Relaxed surfaces of Cu3Cd2Ge (P4132)

Miller indices refer to the conventional cell with roughly a = 7.2 Å. A slab's termination, or an adsorbate's site, needn't be the most stable one. Unless it was free, the lattice is the bulk crystal's, which may come from another functional.

A (111) slab (24 Cd, 36 Cu and 12 Ge atoms), relaxed in r2SCAN with the first 24 atoms held:
72
Lattice="10.0881 0 0 5.0441 8.7366 0 0 0 25.2963" pbc="T T F"
Cu 10.116 4.352 11.308
Cu 8.799 6.536 11.308
Cu 11.349 6.585 11.308
Cu 2.466 0 11.354
Ge 7.566 0 11.354
Cu 8.855 2.136 11.354
Ge 1.261 2.184 11.354
Cu 3.755 2.2 11.4
Cu 6.305 2.152 11.4
Cu 5.072 4.384 11.4
Cu 3.811 6.601 11.354
Ge 6.305 6.552 11.354
Cd 7.712 4.284 12.839
Cd 12.61 4.537 12.839
Cd 9.942 8.652 12.839
Cd 0 0 13.077
Ge 5.044 2.912 13.413
Cu 10.144 2.912 13.413
Cu 7.538 7.232 13.413
Cu 12.582 7.329 13.413
Cd 10.088 5.824 13.75
Cd 2.522 1.288 13.988
Cd 7.712 1.54 13.988
Cd 4.898 5.909 13.988
Ge 6.299 0.759 7.061
Ge 2.552 2.902 7.061
Ge 6.281 5.075 7.061
Cu 8.795 0.657 7.314
Cu 1.215 0.792 7.314
Cu 5.122 7.288 7.314
Cu 3.878 0.866 7.399
Cu 7.4 2.925 7.399
Cu 3.855 4.946 7.399
Cu 11.412 4.949 7.544
Cu 8.668 5.116 7.544
Cu 10.184 7.408 7.544
Cd 9.95 2.838 8.379
Cd 12.743 7.197 8.379
Cd 7.571 7.437 8.379
Cd 5.044 2.912 8.869
Cu 7.487 1.351 9.313
Cu 2.47 1.577 9.313
Cu 5.175 5.809 9.313
Ge 10.088 5.824 9.342
Cd 0 0 9.696
Cd 4.891 0.1 9.887
Cd 7.556 4.185 9.887
Cd 2.686 4.451 9.887
Cu 5.074 1.418 15.368
Cu 3.735 3.633 15.368
Cu 6.323 3.685 15.368
Cu 8.839 3.656 15.408
Cu 12.591 5.827 15.408
Cu 8.834 7.99 15.408
Cu 10.146 1.452 15.533
Ge 11.331 3.694 15.453
Ge 7.622 5.813 15.453
Cu 6.273 7.961 15.533
Ge 11.311 7.965 15.453
Cu 13.846 8.061 15.533
Cd 2.635 1.409 17.115
Cd 7.55 1.578 17.115
Cd 4.947 5.75 17.115
Cu 7.591 4.411 17.475
Cu 12.561 4.368 17.475
Cu 10.113 8.694 17.475
Ge 0 0 17.687
Cd 5.044 2.912 17.756
Cd 10.049 2.987 17.971
Cd 12.565 7.209 17.971
Cd 7.65 7.277 17.971
Cd 10.088 5.824 18.17

A (111) slab (24 Cd, 36 Cu and 12 Ge atoms), relaxed in r2SCAN with the first 36 atoms held:
72
Lattice="10.0881 0 0 5.0441 8.7366 0 0 0 25.2963" pbc="T T F"
Ge 6.299 0.759 5.811
Ge 2.552 2.902 5.811
Ge 6.281 5.075 5.811
Cu 8.795 0.657 6.064
Cu 1.215 0.792 6.064
Cu 3.878 0.866 6.149
Cu 7.4 2.925 6.149
Cu 3.855 4.946 6.149
Cu 5.122 7.288 6.064
Cu 11.412 4.949 6.294
Cu 8.668 5.116 6.294
Cu 10.184 7.408 6.294
Cd 9.95 2.838 7.129
Cd 12.743 7.197 7.129
Cd 7.571 7.437 7.129
Cd 5.044 2.912 7.619
Cu 7.487 1.351 8.063
Cu 2.47 1.577 8.063
Cu 5.175 5.809 8.063
Ge 10.088 5.824 8.092
Cd 0 0 8.446
Cd 4.891 0.1 8.637
Cd 7.556 4.185 8.637
Cd 2.686 4.451 8.637
Cu 2.466 0 10.104
Ge 7.566 0 10.104
Cu 8.855 2.136 10.104
Ge 1.261 2.184 10.104
Cu 10.116 4.352 10.058
Cu 8.799 6.536 10.058
Cu 3.811 6.601 10.104
Ge 6.305 6.552 10.104
Cu 11.349 6.585 10.058
Cu 3.755 2.2 10.15
Cu 6.305 2.152 10.15
Cu 5.072 4.384 10.15
Cd 7.711 4.271 11.585
Cd 12.622 4.543 11.585
Cd 9.931 8.66 11.585
Cd 0 0 11.83
Ge 5.044 2.912 12.162
Cu 10.163 2.861 12.164
Cu 7.485 7.242 12.164
Cu 12.617 7.37 12.164
Cd 10.088 5.824 12.51
Cd 2.483 1.334 12.803
Cd 7.691 1.483 12.803
Cd 4.958 5.919 12.803
Cu 5.065 1.418 14.122
Cu 3.739 3.641 14.122
Cu 8.838 3.649 14.138
Cu 6.328 3.678 14.122
Cu 12.597 5.83 14.138
Cu 8.829 7.994 14.138
Ge 11.327 3.705 14.206
Ge 7.633 5.811 14.206
Ge 11.304 7.957 14.206
Cu 10.132 1.453 14.316
Cu 6.281 7.972 14.316
Cu 13.852 8.048 14.316
Cd 2.642 1.399 15.897
Cd 7.555 1.588 15.897
Cd 4.935 5.749 15.897
Cu 7.606 4.414 16.229
Cu 12.551 4.38 16.229
Cu 10.107 8.679 16.229
Ge 0 0 16.463
Cd 5.044 2.912 16.513
Cd 10.057 2.996 16.729
Cd 12.553 7.212 16.729
Cd 7.654 7.265 16.729
Cd 10.088 5.824 16.946

A (111) slab (24 Cd, 36 Cu and 12 Ge atoms), relaxed in r2SCAN with the first 36 atoms held:
72
Lattice="10.0881 0 0 5.0441 8.7366 0 0 0 25.2963" pbc="T T F"
Cd 10.088 5.824 5.876
Cd 10.049 2.987 6.076
Cd 12.565 7.209 6.076
Cd 7.65 7.277 6.076
Cd 5.044 2.912 6.29
Ge 0 0 6.36
Cu 7.591 4.411 6.572
Cu 12.561 4.368 6.572
Cu 10.113 8.694 6.572
Cd 2.635 1.409 6.931
Cd 7.55 1.578 6.931
Cd 4.947 5.75 6.931
Cu 10.146 1.452 8.513
Cu 6.273 7.961 8.513
Cu 13.846 8.061 8.513
Cu 8.839 3.656 8.639
Ge 11.331 3.694 8.593
Ge 7.622 5.813 8.593
Cu 12.591 5.827 8.639
Cu 8.834 7.99 8.639
Ge 11.311 7.965 8.593
Cu 5.074 1.418 8.679
Cu 3.735 3.633 8.679
Cu 6.323 3.685 8.679
Cd 2.522 1.288 10.058
Cd 7.712 1.54 10.058
Cd 4.898 5.909 10.058
Cd 10.088 5.824 10.297
Ge 5.044 2.912 10.633
Cu 10.144 2.912 10.633
Cu 7.538 7.232 10.633
Cu 12.582 7.329 10.633
Cd 0 0 10.969
Cd 7.712 4.284 11.207
Cd 12.61 4.537 11.207
Cd 9.942 8.652 11.207
Cu 6.306 2.147 12.623
Cu 3.751 2.202 12.623
Cu 5.075 4.387 12.623
Cu 2.464 0.01 12.735
Cu 8.848 2.129 12.735
Ge 11.314 2.17 12.717
Cu 10.114 4.342 12.737
Cu 8.791 6.544 12.737
Cu 3.821 6.598 12.735
Ge 6.31 6.59 12.717
Cu 11.359 6.588 12.737
Ge 12.64 8.713 12.717
Cd 4.895 0.105 14.156
Cd 7.55 4.187 14.156
Cd 2.687 4.445 14.156
Cd 0 0 14.377
Cu 7.463 1.346 14.742
Cu 2.478 1.6 14.742
Cu 5.191 5.79 14.742
Ge 10.088 5.824 14.7
Cd 5.044 2.912 15.171
Cd 9.946 2.84 15.682
Cd 12.744 7.193 15.682
Cd 7.575 7.44 15.682
Cu 11.415 4.945 16.494
Cu 8.663 5.115 16.494
Cu 10.186 7.413 16.494
Cu 8.79 0.658 16.74
Cu 1.219 0.795 16.74
Cu 3.88 0.869 16.652
Cu 7.396 2.926 16.652
Cu 3.857 4.942 16.652
Cu 5.123 7.283 16.74
Ge 6.296 0.761 16.998
Ge 2.555 2.904 16.998
Ge 6.281 5.072 16.998

A (111) slab with H added as an adsorbate (24 Cd, 36 Cu, 12 Ge and 1 H atoms), relaxed in r2SCAN with the first 36 atoms held:
73
Lattice="10.0881 0 0 5.0441 8.7366 0 0 0 25.2963" pbc="T T F"
Cd 10.088 5.824 5.876
Cd 10.049 2.987 6.076
Cd 12.565 7.209 6.076
Cd 7.65 7.277 6.076
Cd 5.044 2.912 6.29
Ge 0 0 6.36
Cu 7.591 4.411 6.572
Cu 12.561 4.368 6.572
Cu 10.113 8.694 6.572
Cd 2.635 1.409 6.931
Cd 7.55 1.578 6.931
Cd 4.947 5.75 6.931
Cu 10.146 1.452 8.513
Cu 6.273 7.961 8.513
Cu 13.846 8.061 8.513
Cu 8.839 3.656 8.639
Ge 11.331 3.694 8.593
Ge 7.622 5.813 8.593
Cu 12.591 5.827 8.639
Cu 8.834 7.99 8.639
Ge 11.311 7.965 8.593
Cu 5.074 1.418 8.679
Cu 3.735 3.633 8.679
Cu 6.323 3.685 8.679
Cd 2.522 1.288 10.058
Cd 7.712 1.54 10.058
Cd 4.898 5.909 10.058
Cd 10.088 5.824 10.297
Ge 5.044 2.912 10.633
Cu 10.144 2.912 10.633
Cu 7.538 7.232 10.633
Cu 12.582 7.329 10.633
Cd 0 0 10.969
Cd 7.712 4.284 11.207
Cd 12.61 4.537 11.207
Cd 9.942 8.652 11.207
Cu 6.306 2.145 12.634
Cu 3.749 2.203 12.634
Cu 5.077 4.389 12.634
Cu 2.466 0.012 12.711
Cu 8.845 2.13 12.711
Ge 11.321 2.167 12.677
Cu 10.111 4.336 12.742
Cu 8.787 6.549 12.742
Cu 3.821 6.595 12.711
Ge 6.304 6.585 12.677
Cu 11.366 6.589 12.742
Ge 12.639 8.721 12.677
Cd 4.915 0.121 14.141
Cd 7.526 4.196 14.141
Cd 2.691 4.42 14.141
Cd 0 0 14.326
Ge 10.088 5.824 14.69
Cu 7.517 1.317 14.751
Cu 2.426 1.568 14.751
Cu 5.189 5.852 14.751
Cd 5.044 2.912 15.178
Cd 9.95 2.828 15.602
Cd 12.752 7.203 15.602
Cd 7.563 7.442 15.602
Cu 11.411 4.944 16.481
Cu 8.664 5.119 16.481
Cu 10.189 7.41 16.481
Cu 3.877 0.862 16.638
Cu 7.403 2.927 16.638
Cu 3.852 4.948 16.638
Cu 8.78 0.662 16.782
Cu 1.227 0.802 16.782
Cu 5.125 7.273 16.782
Ge 6.294 0.758 17.014
Ge 2.554 2.907 17.014
Ge 6.285 5.071 17.014
H 0 0 17.703

A (111) slab with H added as an adsorbate (24 Cd, 36 Cu, 12 Ge and 1 H atoms), relaxed in r2SCAN with the first 36 atoms held:
73
Lattice="10.0881 0 0 5.0441 8.7366 0 0 0 25.2963" pbc="T T F"
Cd 10.088 5.824 5.876
Cd 10.049 2.987 6.076
Cd 12.565 7.209 6.076
Cd 7.65 7.277 6.076
Cd 5.044 2.912 6.29
Ge 0 0 6.36
Cu 7.591 4.411 6.572
Cu 12.561 4.368 6.572
Cu 10.113 8.694 6.572
Cd 2.635 1.409 6.931
Cd 7.55 1.578 6.931
Cd 4.947 5.75 6.931
Cu 10.146 1.452 8.513
Cu 6.273 7.961 8.513
Cu 13.846 8.061 8.513
Cu 8.839 3.656 8.639
Ge 11.331 3.694 8.593
Ge 7.622 5.813 8.593
Cu 12.591 5.827 8.639
Cu 8.834 7.99 8.639
Ge 11.311 7.965 8.593
Cu 5.074 1.418 8.679
Cu 3.735 3.633 8.679
Cu 6.323 3.685 8.679
Cd 2.522 1.288 10.058
Cd 7.712 1.54 10.058
Cd 4.898 5.909 10.058
Cd 10.088 5.824 10.297
Ge 5.044 2.912 10.633
Cu 10.144 2.912 10.633
Cu 7.538 7.232 10.633
Cu 12.582 7.329 10.633
Cd 0 0 10.969
Cd 7.712 4.284 11.207
Cd 12.61 4.537 11.207
Cd 9.942 8.652 11.207
Cu 3.755 2.198 12.618
Cu 6.307 2.153 12.618
Cu 5.07 4.386 12.618
Cu 2.472 0.01 12.735
Cu 8.844 2.136 12.735
Ge 11.313 2.179 12.708
Cu 10.114 4.343 12.714
Cu 8.792 6.543 12.714
Cu 3.816 6.591 12.735
Ge 6.319 6.586 12.708
Cu 11.358 6.588 12.714
Ge 12.633 8.708 12.708
Cd 4.915 0.058 14.191
Cd 7.58 4.228 14.191
Cd 2.637 4.451 14.191
Cd 0 0 14.354
Cu 7.447 1.36 14.728
Cu 2.498 1.608 14.728
Cu 5.187 5.769 14.728
Ge 10.088 5.824 14.658
Cd 5.044 2.912 15.157
Cd 9.961 2.866 15.654
Cd 12.714 7.193 15.654
Cd 7.59 7.414 15.654
Cu 8.791 0.663 16.705
Cu 1.222 0.792 16.705
Cu 3.878 0.853 16.65
Cu 7.411 2.932 16.65
Cu 3.844 4.952 16.65
Cu 11.334 5.001 16.701
Cu 8.752 5.157 16.701
Cu 5.119 7.282 16.705
Cu 10.178 7.316 16.701
Ge 6.3 0.731 16.981
Ge 2.527 2.915 16.981
Ge 6.305 5.091 16.981
H 10.088 5.824 17.654
